Relaxed surfaces of CuIrO4 (Cmmm)

Miller indices refer to the conventional cell with roughly a = 6.3 Å, b = 6.5 Å, c = 3.1 Å. A slab's termination, or an adsorbate's site, needn't be the most stable one. Unless it was free, the lattice is the bulk crystal's, which may come from another functional.

A (010) slab with OH added as an adsorbate (Cu8HIr8O33, net moment 3.6 μB), relaxed in r2SCAN with the first 24 atoms held:
50
Lattice="6.2113 0 0 0 6.2498 0 0 0 26.2483" pbc="T T F"
O 0 3.125 5.847
O 3.106 3.125 5.847
O 1.553 1.239 6.939
O 4.658 1.239 6.939
O 1.553 5.011 6.939
O 4.658 5.011 6.939
Ir 1.553 3.125 7.039
Ir 4.658 3.125 7.039
Cu 0 0 7.12
Cu 3.106 0 7.12
O 0 3.125 8.265
O 3.106 3.125 8.265
O 0 0 9.125
O 3.106 0 9.125
Cu 0 3.125 10.231
Cu 3.106 3.125 10.231
Ir 1.553 0 10.342
Ir 4.658 0 10.342
O 1.553 1.855 10.279
O 4.658 1.855 10.279
O 1.553 4.395 10.279
O 4.658 4.395 10.279
O 0 0 11.561
O 3.106 0 11.561
O 3.126 3.127 12.194
O 6.191 3.127 12.199
O 1.547 1.276 13.372
Ir 1.552 3.126 13.43
Ir 4.659 3.125 13.417
O 1.548 4.976 13.38
Cu 0.005 0.002 13.51
Cu 3.096 0.002 13.502
O 4.661 1.276 13.539
O 4.66 4.973 13.544
O 3.073 3.121 14.618
O 0.039 3.119 14.677
O 3.045 0.02 15.441
O 0.035 0.009 15.458
O 4.616 1.85 16.536
O 4.605 4.43 16.513
Cu 0 3.144 16.638
Cu 3.085 3.128 16.597
Ir 1.545 0.015 16.68
Ir 4.634 0.009 16.698
O 1.594 1.861 16.837
O 1.598 4.398 16.818
O 3.146 0 17.889
O 6.148 6.218 17.885
O 5.888 3.216 18.443
H 0.26 3.876 18.846

A (010) slab with OH added as an adsorbate (Cu8HIr8O33, net moment 0.8 μB), relaxed in r2SCAN with the first 24 atoms held:
50
Lattice="6.2113 0 0 0 6.2498 0 0 0 26.2483" pbc="T T F"
O 0 3.125 5.847
O 3.106 3.125 5.847
O 1.553 1.239 6.939
O 4.658 1.239 6.939
O 1.553 5.011 6.939
O 4.658 5.011 6.939
Ir 1.553 3.125 7.039
Ir 4.658 3.125 7.039
Cu 0 0 7.12
Cu 3.106 0 7.12
O 0 3.125 8.265
O 3.106 3.125 8.265
O 0 0 9.125
O 3.106 0 9.125
Cu 0 3.125 10.231
Cu 3.106 3.125 10.231
Ir 1.553 0 10.342
Ir 4.658 0 10.342
O 1.553 1.855 10.279
O 4.658 1.855 10.279
O 1.553 4.395 10.279
O 4.658 4.395 10.279
O 0 0 11.561
O 3.106 0 11.561
O 0 3.133 12.192
O 3.106 3.133 12.194
Ir 1.554 3.129 13.412
Ir 4.657 3.129 13.411
Cu 0 0.006 13.524
Cu 3.106 0.006 13.489
O 1.553 1.272 13.469
O 4.659 1.272 13.468
O 1.554 4.986 13.487
O 4.658 4.986 13.486
O 3.106 3.119 14.642
O 6.211 3.121 14.629
O 3.107 0.032 15.457
O 6.209 0.025 15.491
Cu 0.005 3.164 16.605
Ir 1.589 0.035 16.69
Ir 4.616 0.006 16.684
Cu 3.103 3.149 16.656
O 1.548 4.395 16.829
O 4.649 4.368 16.82
O 1.544 1.917 16.853
O 4.683 1.904 16.904
O 3.104 0.007 17.894
O 6.196 6.184 17.997
H 5.599 1.574 18.713
O 6.145 0.853 19.085

A (010) slab with O2H added as an adsorbate (Cu8HIr8O34, net moment 0.8 μB), relaxed in r2SCAN with the first 24 atoms held:
51
Lattice="6.2113 0 0 0 6.2498 0 0 0 26.2483" pbc="T T F"
O 0 3.125 5.847
O 3.106 3.125 5.847
O 1.553 1.239 6.939
O 4.658 1.239 6.939
O 1.553 5.011 6.939
O 4.658 5.011 6.939
Ir 1.553 3.125 7.039
Ir 4.658 3.125 7.039
Cu 0 0 7.12
Cu 3.106 0 7.12
O 0 3.125 8.265
O 3.106 3.125 8.265
O 0 0 9.125
O 3.106 0 9.125
Cu 0 3.125 10.231
Cu 3.106 3.125 10.231
Ir 1.553 0 10.342
Ir 4.658 0 10.342
O 1.553 1.855 10.279
O 4.658 1.855 10.279
O 1.553 4.395 10.279
O 4.658 4.395 10.279
O 0 0 11.561
O 3.106 0 11.561
O 3.112 3.131 12.197
O 6.207 3.131 12.193
Ir 1.553 3.128 13.423
Ir 4.661 3.128 13.414
Cu 0 0.004 13.514
Cu 3.107 0.005 13.481
O 1.553 1.272 13.456
O 4.66 1.274 13.512
O 1.553 4.985 13.468
O 4.659 4.983 13.522
O 0.007 3.124 14.64
O 3.101 3.122 14.65
O 0.005 0.017 15.49
O 3.103 0.024 15.456
Cu 0.002 3.15 16.628
Cu 3.106 3.139 16.646
Ir 1.59 0.012 16.675
Ir 4.623 0.012 16.672
O 1.558 4.376 16.839
O 4.658 4.375 16.834
O 1.544 1.901 16.878
O 4.669 1.901 16.871
O 3.109 0.009 17.884
O 6.21 6.203 17.994
H 6.209 0.719 18.585
O 0.004 3.387 19.524
O 0.018 2.298 20.047

A (010) slab with O2H added as an adsorbate (Cu8HIr8O34, net moment 0.8 μB), relaxed in r2SCAN with the first 24 atoms held:
51
Lattice="6.2113 0 0 0 6.2498 0 0 0 26.2483" pbc="T T F"
O 0 3.125 5.847
O 3.106 3.125 5.847
O 1.553 1.239 6.939
O 4.658 1.239 6.939
O 1.553 5.011 6.939
O 4.658 5.011 6.939
Ir 1.553 3.125 7.039
Ir 4.658 3.125 7.039
Cu 0 0 7.12
Cu 3.106 0 7.12
O 0 3.125 8.265
O 3.106 3.125 8.265
O 0 0 9.125
O 3.106 0 9.125
Cu 0 3.125 10.231
Cu 3.106 3.125 10.231
Ir 1.553 0 10.342
Ir 4.658 0 10.342
O 1.553 1.855 10.279
O 4.658 1.855 10.279
O 1.553 4.395 10.279
O 4.658 4.395 10.279
O 0 0 11.561
O 3.106 0 11.561
O -0.001 3.122 12.193
O 3.107 3.121 12.193
Ir 1.553 3.122 13.412
Ir 4.659 3.123 13.413
O 1.553 1.266 13.475
O 4.658 1.265 13.482
O 1.552 4.979 13.47
O 4.658 4.98 13.476
Cu 0.001 6.247 13.52
Cu 3.103 6.247 13.49
O 0.002 3.123 14.633
O 3.104 3.128 14.637
O 0.011 6.238 15.485
O 3.096 6.241 15.458
Cu 0.002 3.108 16.631
Cu 3.106 3.113 16.644
Ir 1.595 6.227 16.696
Ir 4.631 6.246 16.676
O 1.562 1.87 16.843
O 4.655 1.884 16.829
O 4.668 4.357 16.835
O 1.547 4.342 16.853
O 3.123 6.219 17.908
O 6.202 0.094 17.982
O 6.126 5.321 19.063
H 4.34 5.629 19.524
O 5.2 5.816 19.958
